Relaxed structures from a DFT study of the reaction Ru(C2H5)Cp(CO)2* → Ru(C2H4)Cp(CO)2* + H* on Ru(0001) precovered with 5.0 C2H5 per nm²

They can include metastable forms and reference structures, such as a clean host or a free molecule. Learned potentials proposed many of the starting structures, and made any amorphous part.

A slab (C16H40Ru100), relaxed in rev-vdW-DF2 with the first 50 atoms held:
156
Lattice="13.5531 0 0 -6.7765 11.7373 0 0 0 25" pbc="T T F"
Ru 0 1.565 6
Ru 2.711 1.565 6
Ru 5.421 1.565 6
Ru 8.132 1.565 6
Ru 10.842 1.565 6
Ru -1.355 3.912 6
Ru 1.355 3.912 6
Ru 4.066 3.912 6
Ru 6.777 3.912 6
Ru 9.487 3.912 6
Ru -2.711 6.26 6
Ru 0 6.26 6
Ru 2.711 6.26 6
Ru 5.421 6.26 6
Ru 8.132 6.26 6
Ru -4.066 8.607 6
Ru -1.355 8.607 6
Ru 1.355 8.607 6
Ru 4.066 8.607 6
Ru 6.776 8.607 6
Ru -5.421 10.955 6
Ru -2.711 10.955 6
Ru 0 10.955 6
Ru 2.711 10.955 6
Ru 5.421 10.955 6
Ru 1.355 0.782 8.138
Ru 4.066 0.782 8.138
Ru 6.777 0.782 8.138
Ru 9.487 0.782 8.138
Ru 12.198 0.782 8.138
Ru 0 3.13 8.138
Ru 2.711 3.13 8.138
Ru 5.421 3.13 8.138
Ru 8.132 3.13 8.138
Ru 10.843 3.13 8.138
Ru -1.355 5.477 8.138
Ru 1.355 5.477 8.138
Ru 4.066 5.477 8.138
Ru 6.777 5.477 8.138
Ru 9.487 5.477 8.138
Ru -2.711 7.825 8.138
Ru 0 7.825 8.138
Ru 2.711 7.825 8.138
Ru 5.421 7.825 8.138
Ru 8.132 7.825 8.138
Ru -4.066 10.172 8.138
Ru -1.355 10.172 8.138
Ru 1.355 10.172 8.138
Ru 4.066 10.172 8.138
Ru 6.777 10.172 8.138
Ru 2.715 10.952 10.241
Ru -0.019 1.559 10.28
Ru 2.718 1.573 10.282
Ru 5.425 1.561 10.271
Ru 8.129 1.552 10.279
Ru 10.836 1.57 10.276
Ru -1.364 3.912 10.274
Ru 1.357 3.91 10.27
Ru 4.069 3.908 10.259
Ru 6.776 3.91 10.25
Ru 9.481 3.909 10.283
Ru 5.441 6.246 10.284
Ru 8.124 6.245 10.302
Ru -2.712 6.278 10.256
Ru -0.008 6.254 10.289
Ru 2.704 6.273 10.257
Ru -4.044 8.624 10.274
Ru -1.375 8.608 10.257
Ru 1.375 8.626 10.269
Ru 4.061 8.616 10.286
Ru 6.764 8.607 10.261
Ru 5.405 10.948 10.284
Ru -5.413 10.954 10.284
Ru -2.715 10.96 10.254
Ru 0.016 10.958 10.262
Ru 1.368 0.8 12.334
Ru 4.054 0.759 12.332
Ru 9.454 0.792 12.321
Ru 12.148 0.78 12.34
Ru -0.009 3.126 12.34
Ru 5.413 3.096 12.349
Ru 8.163 3.142 12.316
Ru 10.813 3.094 12.327
Ru -1.378 5.474 12.343
Ru 1.347 5.498 12.337
Ru 4.028 5.471 12.31
Ru 0.01 7.847 12.318
Ru 5.428 7.786 12.341
Ru 8.154 7.837 12.304
Ru -1.363 10.166 12.325
Ru 6.789 10.171 12.322
Ru 6.738 0.85 12.392
Ru 2.63 3.09 12.363
Ru 6.753 5.496 12.409
Ru 9.495 5.47 12.353
Ru -2.701 7.759 12.399
Ru 2.715 7.769 12.389
Ru -4.127 10.147 12.385
Ru 1.288 10.158 12.39
Ru 4.05 10.188 12.408
C 1.44 2.47 14.091
C -2.656 6.392 14.091
C 2.677 6.389 14.067
C -5.293 9.604 14.13
C 0.1 9.564 14.09
H 0.328 2.797 14.21
H 5.733 2.893 14.248
H -1.778 5.622 14.197
H 3.503 5.579 14.159
H 1.72 5.726 14.191
H 9.984 5.691 14.237
H -1.029 9.873 14.166
H 7.158 9.934 14.231
H 1.344 1.331 14.253
C 6.098 1.787 14.255
H 0.015 8.428 14.261
H 8.185 8.489 14.314
C 6.253 6.215 14.381
H 5.818 7.269 14.398
H 12.26 0.536 14.472
H 4.097 0.866 14.538
C 4.322 10.377 14.537
H 5.409 5.583 14.702
H 7.041 1.917 14.819
H 5.102 9.658 14.842
C 11.428 0.034 15.048
H 10.561 0.712 15.007
H 3.379 10.027 14.977
C 5.068 1.013 15.078
H 8.212 6.751 15.243
H 5.425 0.01 15.341
H 0.798 11.223 15.327
H 3.163 2.871 15.402
C 2.075 3.004 15.391
C -2.567 7.143 15.431
C 2.744 7.088 15.435
H -3.551 10.002 15.41
C 0.686 10.132 15.395
C -4.628 10.214 15.381
H -4.744 11.307 15.377
H 1.868 4.079 15.489
C 7.335 6.129 15.461
H -1.649 7.747 15.476
H 3.598 7.777 15.486
H 7.694 5.092 15.552
H 1.827 7.663 15.612
H -3.419 7.821 15.562
H 1.679 9.716 15.593
H 4.804 1.536 16.016
H 11.811 0.03 16.089
H 1.654 2.501 16.28
H -2.557 6.443 16.285
H 2.845 6.356 16.258
H -5.086 9.825 16.309
H 0.046 9.896 16.267
H 6.939 6.439 16.447
